Relaxed structures from a DFT study of interstitial C near the interface of SiO2 on the polar faces of 4H-SiC

They can include metastable forms and reference structures, such as a clean host or a free molecule. Learned potentials proposed many of the starting structures, and made any amorphous part.

A periodic cell (C92H8O63Si120, net moment 2 μB), relaxed in r2SCAN:
283
Lattice="11.0972 0 0 -0.4268 11.089 0 -0.8096 0.6209 25.9901" pbc="T T T"
Si 0.497 3.402 0.353
C 1.925 2.25 0.45
C 4.047 4.639 0.523
C 4.91 1.62 0.626
C 9.836 2.935 0.568
C 10.814 0.103 0.719
C 7.871 0.977 0.747
C 6.144 6.849 0.71
C 3.171 7.631 0.659
C 8.251 9.014 0.698
C 2.303 10.531 0.724
C 7.018 3.88 0.8
C 9.215 6.026 0.783
C 0.164 8.319 0.806
C 5.278 9.802 0.778
Si 3.576 2.898 1.182
Si 1.437 0.643 1.306
Si 5.733 5.121 1.318
C 1.104 5.482 1.294
Si 2.853 5.909 1.297
Si 7.857 7.298 1.336
Si 4.874 8.088 1.345
Si 6.995 10.293 1.285
Si 4.01 11.036 1.345
Si 9.579 1.338 1.425
Si 6.559 2.164 1.364
Si 8.753 4.29 1.362
Si 1.883 8.817 1.352
Si 9.956 9.512 1.368
Si -0.252 6.657 1.487
C 0.754 4.254 1.911
C 3.594 2.925 3.132
C 1.457 0.719 3.197
C 6.578 2.172 3.244
C 8.754 4.371 3.246
C 5.736 5.133 3.215
C 2.829 5.901 3.239
C 7.878 7.336 3.23
C 4.888 8.102 3.232
C 1.898 8.838 3.238
C 7.027 10.332 3.197
C 4.021 11.057 3.229
C 9.594 1.434 3.273
C 0.655 3.759 3.305
C -0.257 6.65 3.348
C 9.985 9.563 3.251
Si 3.171 1.211 3.833
Si 0.21 1.974 3.846
Si 5.297 3.408 3.839
Si 6.597 8.596 3.843
Si 6.158 0.45 3.86
Si 8.294 2.662 3.878
Si 2.39 4.186 3.882
Si 10.422 4.923 3.938
Si 7.451 5.61 3.852
Si 4.494 6.385 3.888
Si 1.498 7.111 3.883
Si 9.563 7.86 3.918
Si 3.604 9.333 3.87
Si 0.607 10.072 3.861
Si 8.724 10.798 3.883
C 3.182 1.208 5.746
C 0.204 1.956 5.746
C 5.309 3.411 5.746
C 6.596 8.599 5.744
C 6.166 0.446 5.754
C 8.297 2.667 5.763
C 2.363 4.165 5.777
C 10.435 4.899 5.806
C 7.45 5.625 5.75
C 4.479 6.385 5.775
C 1.494 7.111 5.775
C 9.576 7.859 5.795
C 3.609 9.335 5.766
C 0.619 10.075 5.763
C 8.726 10.803 5.768
Si 1.477 0.717 6.386
Si 9.586 1.442 6.373
Si 6.586 2.168 6.377
Si 3.619 2.921 6.404
Si 0.644 3.673 6.387
Si 8.726 4.393 6.389
Si 5.74 5.139 6.38
Si 2.776 5.888 6.41
Si -0.22 6.627 6.396
Si 7.864 7.361 6.379
Si 4.894 8.108 6.394
Si 1.906 8.84 6.397
Si 10.009 9.58 6.403
Si 7.019 10.315 6.395
Si 4.033 11.06 6.391
C 1.478 0.71 8.284
C 9.585 1.429 8.252
C 6.586 2.158 8.264
C 3.619 2.914 8.3
C 0.647 3.662 8.267
C 8.731 4.387 8.265
C 5.734 5.139 8.262
C 2.765 5.879 8.303
C -0.212 6.62 8.268
C 7.862 7.362 8.254
C 4.891 8.102 8.285
C 1.907 8.836 8.288
C 10.014 9.575 8.289
C 7.019 10.314 8.29
C 4.036 11.055 8.291
Si 9.163 6.145 8.845
Si -0.234 0.215 8.914
Si 7.882 0.951 8.919
Si 1.912 2.434 8.934
Si 10.043 3.139 8.862
Si 6.996 3.886 8.856
Si 4.038 4.639 8.934
Si 1.056 5.381 8.926
Si 6.166 6.862 8.906
Si 3.191 7.604 8.933
Si 0.199 8.339 8.915
Si 8.3 9.079 8.912
Si 5.313 9.82 8.933
Si 2.331 10.561 8.92
Si 4.888 1.682 8.95
C 10.054 3.122 10.725
C 6.988 3.873 10.707
C 9.163 6.146 10.693
C 7.884 0.95 10.834
C 1.911 2.437 10.842
C 4.041 4.636 10.842
C 1.054 5.371 10.836
C 6.168 6.856 10.803
C 3.195 7.599 10.838
C 0.195 8.326 10.805
C 8.299 9.073 10.808
C 5.313 9.814 10.838
C 2.328 10.555 10.811
C -0.664 11.305 10.809
C 4.886 1.677 10.88
Si 8.735 4.38 11.123
Si 1.475 0.704 11.426
Si 5.775 5.118 11.41
Si -0.255 6.589 11.414
Si 7.884 7.326 11.406
Si 1.898 8.83 11.434
Si 10.016 9.572 11.412
Si 9.591 1.453 11.469
Si 6.611 2.188 11.467
Si 3.605 2.925 11.515
Si 0.607 3.648 11.473
Si 2.768 5.872 11.472
Si 4.905 8.089 11.48
Si 7.026 10.307 11.453
Si 4.022 11.026 11.491
C 8.743 4.36 12.847
C 1.479 0.699 13.285
C 5.819 5.101 13.291
C -0.281 6.557 13.316
C 7.904 7.293 13.302
C 1.881 8.82 13.309
C 10.018 9.582 13.282
C 7.026 10.3 13.343
C 6.624 2.195 13.403
C 0.568 3.647 13.428
C 2.787 5.882 13.38
C 4.923 8.077 13.424
C 4.019 11.002 13.412
C 9.588 1.474 13.453
C 3.587 2.939 13.48
Si 7.64 5.461 13.821
Si 8.359 2.901 13.906
Si 10.2 4.816 13.874
Si 4.559 6.319 13.945
Si 1.423 7.096 13.915
Si 9.6 7.838 13.865
Si 0.62 10.066 13.903
Si 6.17 0.443 13.973
Si 3.165 1.165 13.986
Si 0.23 1.894 14.016
Si 5.352 3.431 13.982
Si 6.667 8.548 13.983
Si 3.559 9.237 14.048
Si 8.732 10.798 13.954
Si 2.253 4.213 14.056
C 8.723 4.43 15.173
H 1.258 7.172 15.361
O 9.547 7.965 15.497
O 6.046 0.417 15.587
O 2.958 1.035 15.621
O 5.515 3.636 15.615
O 4.801 6.178 15.575
O 6.995 8.578 15.617
O 0.669 10.223 15.551
O 8.736 10.535 15.588
O 0.437 1.674 15.679
O 2.007 4.483 15.674
O 3.33 8.957 15.666
Si 1.531 0.55 16.25
Si 8.493 9.021 16.155
H 8.703 4.47 16.259
Si 5.196 4.927 16.541
Si 6.233 0.713 17.147
H 10.414 1.745 17.095
Si 2.409 5.136 17.108
O 2.44 6.75 17.099
Si 3.087 8.242 17.118
O 7.455 1.756 17.297
O 3.892 4.583 17.431
O 6.29 5.282 17.672
O 8.767 8.946 17.723
O 4.9 1.405 17.767
O 4.555 8.152 17.777
O 10.02 1.49 17.943
O 6.112 10.369 17.853
O 1.204 11.482 17.852
O 2.104 9.095 18.08
O 1.51 4.572 18.328
Si 8.609 2.105 18.374
O 8.718 3.726 18.516
Si 5.595 9.037 18.625
O 8.958 6.439 18.674
Si 8.402 7.945 18.937
O 6.79 8.032 19.047
Si 1.475 10.3 18.961
Si 4.583 2.184 19.155
O 3.023 2.584 19.257
Si 5.905 5.013 19.266
O 5.526 3.45 19.404
Si 8.719 5.037 19.47
Si 1.906 3.674 19.632
O 8.16 1.368 19.747
O 0.086 9.948 19.703
H 4.851 5.893 19.759
O 4.854 9.537 19.955
O 0.555 2.936 20.136
O 7.255 5.203 20.144
O 2.507 10.657 20.177
O 4.975 1.142 20.32
O 9.065 8.508 20.285
O 9.835 4.816 20.61
Si 4.06 10.735 20.667
O 2.447 4.617 20.866
Si -0.999 9.608 20.855
Si 8.676 1.094 21.25
Si -0.491 3.529 21.233
O 9.252 10.908 21.32
O 9.544 2.406 21.661
O 1.023 6.63 21.774
O -0.274 8.924 22.142
O 7.356 0.875 22.184
Si 1.648 5.182 22.168
O 4.522 10.594 22.214
O 0.432 4.114 22.445
Si 0.13 7.51 22.801
Si 5.618 11.48 23.032
O 9.899 6.63 23.164
O 2.513 5.457 23.508
O 5.209 1.571 23.716
O 8.411 4.353 23.958
O 1.05 7.729 24.139
O 9.475 1.927 24.231
O 4.068 3.667 24.247
O 2.697 1.445 24.294
Si 9.409 5.633 24.335
O 5.063 5.955 24.321
O 3.872 8.12 24.291
O 6.648 8.201 24.298
O 2.214 9.977 24.272
O 8.703 10.287 24.324
O 6.142 10.619 24.286
O -0.045 11.347 24.295
Si 3.656 5.152 24.619
Si 4.099 2.153 24.717
Si 5.28 7.481 24.834
Si 2.36 8.457 24.788
Si 7.287 9.634 24.834
Si 9.558 11.599 24.846
Si 8.446 3.003 24.904
Si 1.464 11.258 24.862
O -0.352 4.954 24.988
O 7.15 2.035 25.307
O 8.616 6.661 25.331
H 1.368 2.578 25.416
H 6.218 4.504 25.695
H -0.674 8.859 25.704
H 4.447 10.421 25.674

A periodic cell (C92H8O63Si120), relaxed in r2SCAN:
283
Lattice="11.0972 0 0 -0.4268 11.089 0 -0.8096 0.6209 25.9901" pbc="T T T"
Si 0.583 3.659 0.276
C 1.9 2.343 0.486
C 4.042 4.64 0.527
C 4.914 1.622 0.633
C 9.943 3.041 0.619
C 10.829 0.107 0.726
C 6.135 6.856 0.707
C 3.137 7.609 0.65
C 8.257 9.024 0.695
C 2.29 10.551 0.728
C 7.917 1.02 0.764
C 7.002 3.882 0.79
C 9.185 6.037 0.783
C 0.17 8.241 0.82
C 5.281 9.806 0.774
Si 3.579 2.906 1.209
Si 1.434 0.692 1.31
Si 5.72 5.128 1.316
C 1.029 5.186 1.292
Si 2.793 5.864 1.282
Si 7.847 7.311 1.33
Si 4.859 8.083 1.339
Si 7.01 10.313 1.281
Si 4.01 11.038 1.346
Si 9.635 1.388 1.441
Si 6.563 2.168 1.367
Si 8.722 4.308 1.358
Si 1.873 8.815 1.351
Si 9.971 9.491 1.363
Si -0.255 6.544 1.503
C 1.261 4.215 2.342
C 1.47 0.722 3.209
C 6.595 2.16 3.247
C 3.67 2.868 3.153
C 8.673 4.383 3.241
C 5.713 5.133 3.214
C 2.841 5.949 3.218
C 7.872 7.339 3.225
C 4.893 8.107 3.225
C 1.894 8.832 3.238
C 9.992 9.556 3.248
C 7.034 10.335 3.193
C 4.027 11.04 3.231
C 9.614 1.437 3.29
C 0.448 3.691 3.342
C -0.26 6.618 3.348
Si 3.191 1.19 3.847
Si 2.477 4.161 3.756
Si 6.598 8.601 3.837
Si 6.161 0.442 3.861
Si 0.221 1.925 3.919
Si 8.293 2.655 3.882
Si 5.328 3.394 3.853
Si 10.311 4.92 3.938
Si 7.41 5.62 3.851
Si 4.491 6.397 3.882
Si 1.495 7.102 3.887
Si 9.564 7.851 3.907
Si 3.604 9.323 3.868
Si 0.613 10.067 3.861
Si 8.728 10.794 3.88
C 2.35 4.155 5.708
C 6.591 8.593 5.74
C 6.163 0.439 5.755
C 3.179 1.194 5.754
C 0.197 1.925 5.788
C 8.295 2.658 5.768
C 5.313 3.406 5.753
C 10.418 4.885 5.8
C 7.439 5.622 5.75
C 4.472 6.378 5.768
C 1.485 7.103 5.772
C 9.572 7.848 5.787
C 3.605 9.325 5.765
C 0.618 10.064 5.764
C 8.722 10.793 5.767
Si 1.479 0.698 6.403
Si 9.577 1.426 6.387
Si 6.583 2.159 6.381
Si 3.608 2.918 6.383
Si 0.643 3.662 6.365
Si 8.712 4.385 6.393
Si 5.733 5.135 6.381
Si 2.766 5.87 6.385
Si -0.228 6.616 6.389
Si 7.859 7.355 6.375
Si 4.889 8.099 6.391
Si 1.903 8.829 6.395
Si 10.006 9.57 6.4
Si 7.015 10.306 6.395
Si 4.032 11.049 6.393
C 1.477 0.698 8.294
C 9.577 1.419 8.261
C 6.581 2.15 8.266
C 3.611 2.91 8.286
C 0.644 3.656 8.253
C 8.724 4.381 8.265
C 5.728 5.133 8.261
C 2.758 5.866 8.286
C -0.218 6.61 8.262
C 7.858 7.357 8.25
C 4.887 8.094 8.282
C 1.903 8.826 8.286
C 10.01 9.566 8.287
C 7.015 10.306 8.29
C 4.032 11.046 8.291
Si 9.158 6.139 8.842
Si 7.875 0.943 8.923
Si 4.881 1.677 8.944
Si 1.908 2.428 8.928
Si 10.04 3.133 8.856
Si 6.989 3.879 8.856
Si 4.032 4.632 8.926
Si 1.052 5.372 8.917
Si 6.162 6.856 8.904
Si 3.186 7.592 8.924
Si 0.195 8.33 8.912
Si 8.296 9.072 8.911
Si 5.309 9.812 8.932
Si 2.329 10.55 8.923
Si -0.665 11.294 8.916
C 10.052 3.117 10.72
C 6.984 3.867 10.705
C 9.16 6.14 10.69
C 7.879 0.944 10.836
C 1.906 2.431 10.837
C 4.037 4.63 10.835
C 1.051 5.364 10.828
C 6.165 6.851 10.8
C 3.191 7.591 10.831
C 0.192 8.319 10.802
C 8.296 9.066 10.807
C 5.31 9.807 10.836
C 2.325 10.547 10.811
C -0.668 11.297 10.809
C 4.88 1.672 10.874
Si 8.732 4.374 11.119
Si 1.472 0.698 11.422
Si 5.77 5.112 11.405
Si -0.258 6.582 11.41
Si 7.881 7.32 11.404
Si 1.896 8.821 11.431
Si 10.012 9.565 11.41
Si 9.587 1.447 11.466
Si 6.605 2.182 11.466
Si 3.6 2.921 11.51
Si 0.604 3.643 11.468
Si 2.764 5.865 11.466
Si 4.901 8.082 11.476
Si 7.022 10.3 11.453
Si 4.019 11.02 11.488
C 8.739 4.354 12.843
C 1.476 0.695 13.28
C 5.816 5.096 13.286
C -0.284 6.551 13.312
C 7.901 7.288 13.3
C 1.878 8.814 13.306
C 10.016 9.577 13.281
C 7.023 10.294 13.341
C 9.585 1.469 13.45
C 6.619 2.19 13.401
C 0.566 3.643 13.423
C 2.784 5.877 13.373
C 4.92 8.072 13.419
C 4.017 10.997 13.408
C 3.583 2.935 13.473
Si 7.637 5.455 13.816
Si 8.355 2.895 13.903
Si 10.196 4.811 13.87
Si 4.556 6.315 13.939
Si 1.421 7.09 13.911
Si 9.597 7.832 13.863
Si 0.618 10.061 13.9
Si 6.167 0.437 13.971
Si 3.163 1.162 13.979
Si 0.227 1.891 14.011
Si 5.348 3.427 13.978
Si 2.25 4.21 14.05
Si 6.663 8.542 13.98
Si 3.557 9.233 14.044
Si 8.729 10.793 13.951
C 8.719 4.426 15.168
H 1.257 7.165 15.357
O 9.543 7.96 15.495
O 0.67 10.223 15.548
O 6.044 0.408 15.585
O 2.958 1.037 15.613
O 5.511 3.635 15.611
O 4.799 6.179 15.569
O 6.991 8.574 15.614
O 8.733 10.53 15.585
O 0.435 1.673 15.674
O 2.007 4.485 15.667
O 3.333 8.957 15.664
Si 1.532 0.552 16.243
Si 8.489 9.017 16.151
H 8.699 4.466 16.254
Si 5.195 4.928 16.536
Si 6.23 0.712 17.143
H 10.411 1.737 17.097
Si 2.409 5.141 17.101
O 2.442 6.755 17.095
Si 3.089 8.246 17.117
O 7.45 1.759 17.288
O 3.89 4.587 17.427
O 6.29 5.287 17.665
O 8.762 8.945 17.719
O 4.896 1.406 17.76
O 4.553 8.16 17.786
O 1.212 11.493 17.845
O 10.011 1.482 17.941
O 6.11 10.373 17.858
O 2.103 9.102 18.075
O 1.506 4.579 18.317
Si 8.602 2.107 18.366
O 8.719 3.728 18.504
Si 5.595 9.042 18.634
O 8.956 6.44 18.669
Si 8.402 7.946 18.935
Si 1.478 10.311 18.953
Si 4.582 2.189 19.146
O 6.79 8.037 19.054
O 3.025 2.592 19.249
Si 5.906 5.016 19.259
O 5.528 3.453 19.391
Si 8.719 5.037 19.462
Si 1.905 3.682 19.621
O 8.146 1.381 19.743
O 0.081 9.968 19.681
H 4.852 5.896 19.753
O 4.859 9.545 19.968
O 0.554 2.933 20.112
O 7.255 5.203 20.137
O 2.508 10.663 20.173
O 4.975 1.15 20.313
O 9.077 8.507 20.278
O 9.833 4.81 20.603
Si 4.06 10.746 20.67
Si -0.997 9.623 20.836
O 2.445 4.631 20.852
Si 8.668 1.101 21.242
Si -0.487 3.52 21.215
O 9.237 10.911 21.302
O 9.548 2.403 21.656
O 1 6.625 21.772
O -0.249 8.956 22.117
O 7.354 0.886 22.185
Si 1.644 5.183 22.159
O 4.513 10.623 22.222
O 0.447 4.096 22.417
Si 0.113 7.532 22.777
Si 5.618 11.499 23.04
O 9.832 6.708 23.109
O 2.508 5.461 23.503
O 5.228 1.588 23.749
O 8.365 4.396 23.969
O 1.027 7.736 24.124
O 4.067 3.675 24.248
O 2.695 1.461 24.306
O 9.535 1.996 24.257
Si 9.371 5.685 24.269
O 5.052 5.969 24.318
O 3.858 8.131 24.291
O 6.645 8.216 24.303
O 2.202 9.985 24.278
O 8.696 10.334 24.326
O 6.141 10.634 24.291
O -0.044 11.36 24.29
Si 3.65 5.158 24.618
Si 4.098 2.164 24.732
O -0.354 4.966 24.785
Si 5.27 7.495 24.832
Si 2.34 8.46 24.781
Si 7.291 9.652 24.834
Si 8.514 3.073 24.939
Si 1.46 11.272 24.866
Si 9.567 11.638 24.85
O 7.23 2.09 25.331
O 8.656 6.693 25.338
H 1.324 2.667 25.443
H 6.194 4.496 25.686
H -0.663 8.796 25.716
H 4.446 10.429 25.67

A periodic cell (C92H8O63Si120, charge +2), relaxed in r2SCAN:
283
Lattice="11.0972 0 0 -0.4268 11.089 0 -0.8096 0.6209 25.9901" pbc="T T T"
C 4.149 4.61 0.352
C 1.917 2.318 0.521
Si 0.53 3.528 0.483
C 3.245 7.695 0.521
C 4.93 1.647 0.622
C 9.917 2.961 0.626
C 10.864 0.076 0.72
C 7.923 1.004 0.717
Si 2.986 5.934 0.73
C 6.212 6.855 0.653
C 8.304 9.006 0.685
C 2.333 10.551 0.706
C 7.056 3.883 0.771
C 9.304 6 0.796
C 0.234 8.228 0.803
C 5.32 9.829 0.752
Si 3.603 2.906 1.181
Si 1.46 0.657 1.319
Si 5.789 5.137 1.266
Si 7.906 7.31 1.348
Si 4.947 8.106 1.3
Si 1.925 8.825 1.323
Si 7.041 10.306 1.263
Si 4.041 11.051 1.341
Si 9.622 1.327 1.435
Si 6.59 2.168 1.352
Si 8.77 4.28 1.375
Si 9.994 9.483 1.374
Si -0.22 6.635 1.601
C 0.943 4.373 2.039
C 1.811 5.458 1.983
C 3.583 2.946 3.138
C 1.459 0.724 3.203
C 6.578 2.172 3.227
C 8.74 4.372 3.25
C 5.691 5.131 3.159
C 7.859 7.336 3.225
C 4.854 8.088 3.178
C 1.894 8.829 3.217
C 9.988 9.551 3.249
C 7.023 10.324 3.177
C 4.021 11.06 3.218
C 9.586 1.421 3.275
C 0.665 3.753 3.335
C 2.59 5.842 3.268
C -0.286 6.65 3.401
Si 3.174 1.208 3.844
Si 5.291 3.402 3.837
Si 4.412 6.369 3.8
Si 6.572 8.588 3.836
Si 6.159 0.447 3.859
Si 0.186 1.95 3.861
Si 8.283 2.651 3.887
Si 7.416 5.614 3.853
Si 9.524 7.872 3.946
Si 3.594 9.336 3.862
Si 0.603 10.076 3.87
Si 8.714 10.785 3.89
Si 2.37 4.121 4.023
Si 10.383 4.923 3.988
Si 1.426 7.166 3.98
C 6.154 0.44 5.744
C 3.172 1.203 5.747
C 0.187 1.947 5.749
C 5.293 3.402 5.735
C 7.42 5.619 5.738
C 4.418 6.366 5.705
C 6.567 8.587 5.728
C 8.282 2.658 5.761
C 10.42 4.886 5.827
C 1.462 7.12 5.824
C 9.55 7.851 5.805
C 3.589 9.329 5.751
C 0.606 10.068 5.762
C 8.71 10.79 5.765
C 2.345 4.138 5.852
Si 1.465 0.71 6.401
Si 9.566 1.429 6.387
Si 6.572 2.159 6.385
Si 3.617 2.899 6.444
Si 0.617 3.65 6.434
Si 8.695 4.382 6.405
Si 5.704 5.133 6.367
Si 2.748 5.882 6.442
Si -0.253 6.624 6.435
Si 7.833 7.354 6.389
Si 4.862 8.093 6.378
Si 1.891 8.85 6.429
Si 9.992 9.575 6.421
Si 7 10.304 6.401
Si 4.024 11.052 6.398
C 5.705 5.136 8.245
C 1.462 0.704 8.288
C 9.566 1.42 8.255
C 6.567 2.15 8.262
C 3.608 2.901 8.318
C 0.623 3.652 8.29
C 8.707 4.382 8.265
C 2.744 5.874 8.314
C -0.236 6.612 8.285
C 7.838 7.355 8.252
C 4.867 8.086 8.266
C 1.891 8.835 8.301
C 9.997 9.569 8.293
C 7 10.304 8.285
C 4.02 11.046 8.288
Si 7.862 0.942 8.929
Si 10.017 3.13 8.881
Si 6.971 3.881 8.859
Si 1.033 5.374 8.949
Si 9.137 6.139 8.861
Si 6.142 6.854 8.911
Si 3.173 7.599 8.949
Si 0.18 8.335 8.934
Si 8.28 9.072 8.923
Si 5.294 9.807 8.935
Si 2.316 10.558 8.937
Si -0.678 11.297 8.928
Si 4.875 1.67 8.969
Si 1.895 2.424 8.956
Si 4.02 4.632 8.95
C 10.032 3.116 10.733
C 6.966 3.869 10.704
C 9.142 6.14 10.7
C 7.866 0.943 10.835
C 4.024 4.631 10.846
C 1.036 5.365 10.845
C 6.148 6.85 10.8
C 3.178 7.593 10.842
C 0.178 8.32 10.813
C 8.282 9.066 10.81
C 5.296 9.804 10.835
C 2.312 10.551 10.817
C -0.682 11.299 10.814
C 4.87 1.668 10.885
C 1.893 2.431 10.851
Si 8.713 4.375 11.134
Si 1.457 0.698 11.439
Si 5.756 5.113 11.42
Si -0.275 6.584 11.429
Si 7.864 7.321 11.417
Si 1.881 8.824 11.446
Si 9.998 9.567 11.424
Si 9.572 1.446 11.483
Si 6.594 2.183 11.477
Si 3.589 2.919 11.527
Si 0.587 3.642 11.488
Si 2.751 5.867 11.485
Si 4.888 8.082 11.491
Si 7.007 10.299 11.461
Si 4.008 11.017 11.502
C 8.723 4.355 12.855
C 1.464 0.694 13.29
C 5.803 5.096 13.295
C -0.299 6.552 13.323
C 7.887 7.289 13.308
C 1.865 8.814 13.314
C 10.002 9.578 13.289
C 7.01 10.295 13.345
C 6.608 2.191 13.403
C 0.551 3.642 13.433
C 2.771 5.877 13.384
C 4.908 8.07 13.428
C 4.006 10.995 13.415
C 9.571 1.469 13.457
C 3.572 2.934 13.479
Si 7.623 5.456 13.831
Si 8.342 2.896 13.915
Si 10.181 4.811 13.883
Si 1.407 7.091 13.925
Si 9.583 7.833 13.875
Si 0.604 10.061 13.913
Si 6.156 0.439 13.98
Si 3.152 1.161 13.989
Si 0.215 1.889 14.025
Si 5.336 3.425 13.988
Si 4.543 6.314 13.954
Si 6.651 8.544 13.993
Si 8.715 10.794 13.961
Si 2.237 4.208 14.062
Si 3.544 9.231 14.055
C 8.705 4.425 15.18
H 1.244 7.166 15.371
O 9.531 7.963 15.504
O 6.039 0.426 15.592
O 2.952 1.037 15.62
O 5.498 3.628 15.619
O 4.785 6.169 15.581
O 6.982 8.577 15.623
O 0.661 10.222 15.558
O 8.721 10.535 15.593
O 0.427 1.671 15.683
O 1.993 4.479 15.676
O 3.316 8.946 15.667
Si 8.48 9.022 16.163
Si 1.527 0.551 16.251
H 8.686 4.466 16.266
Si 5.181 4.917 16.549
H 10.413 1.734 17.107
Si 2.394 5.129 17.112
O 2.426 6.744 17.111
Si 3.085 8.231 17.121
Si 6.238 0.714 17.153
O 7.455 1.763 17.307
O 3.875 4.575 17.44
O 6.279 5.268 17.678
O 8.763 8.953 17.73
O 4.905 1.394 17.788
O 4.561 8.139 17.762
O 6.124 10.365 17.846
O 1.219 11.493 17.852
O 10.023 1.494 17.961
O 2.116 9.097 18.087
O 1.487 4.551 18.323
Si 8.611 2.118 18.377
O 8.731 3.738 18.527
Si 5.598 9.03 18.607
O 8.961 6.452 18.695
Si 8.4 7.956 18.945
Si 1.485 10.308 18.952
O 6.789 8.032 19.056
Si 4.573 2.179 19.167
O 3.004 2.553 19.257
Si 5.892 5.013 19.273
O 5.497 3.456 19.43
Si 8.711 5.048 19.478
Si 1.89 3.647 19.615
O 0.076 9.974 19.667
O 8.159 1.399 19.765
H 4.847 5.905 19.765
O 4.843 9.534 19.929
O 0.54 2.943 20.175
O 7.245 5.2 20.151
O 2.499 10.648 20.195
O 4.962 1.146 20.348
O 9.062 8.532 20.297
O 9.819 4.84 20.64
Si 4.062 10.725 20.654
O 2.454 4.593 20.845
Si -0.997 9.646 20.82
Si 8.683 1.12 21.255
Si -0.506 3.556 21.255
O 9.265 10.938 21.33
O 9.535 2.433 21.709
O 1.093 6.653 21.748
Si 1.67 5.181 22.125
O -0.22 8.977 22.099
O 7.372 0.891 22.213
O 4.561 10.553 22.198
O 0.423 4.17 22.474
Si 0.23 7.586 22.738
Si 5.644 11.432 23.023
O 10.03 6.719 23.231
O 2.586 5.418 23.46
O 5.195 1.429 23.809
O 8.644 4.404 24.009
O 1.207 7.851 24.044
O 4.295 3.655 24.158
O 5.167 5.999 24.212
O 4.01 8.201 24.21
O 2.383 10.145 24.215
O 2.646 1.611 24.331
O 9.607 1.963 24.27
O 6.776 8.191 24.253
O 8.775 10.293 24.32
O 6.203 10.588 24.285
O 0.01 11.313 24.282
Si 9.537 5.739 24.391
Si 3.812 5.125 24.46
Si 2.51 8.608 24.642
Si 4.128 2.172 24.711
Si 5.39 7.509 24.757
Si 7.367 9.629 24.81
Si 1.513 11.34 24.839
Si 9.625 11.598 24.839
Si 8.578 3.037 24.924
O 7.255 2.086 25.285
O -0.229 5.266 25.262
O 8.637 6.704 25.362
H 1.295 2.715 25.453
H 4.496 10.467 25.648
H 6.276 4.493 25.666
H -0.655 8.75 25.705
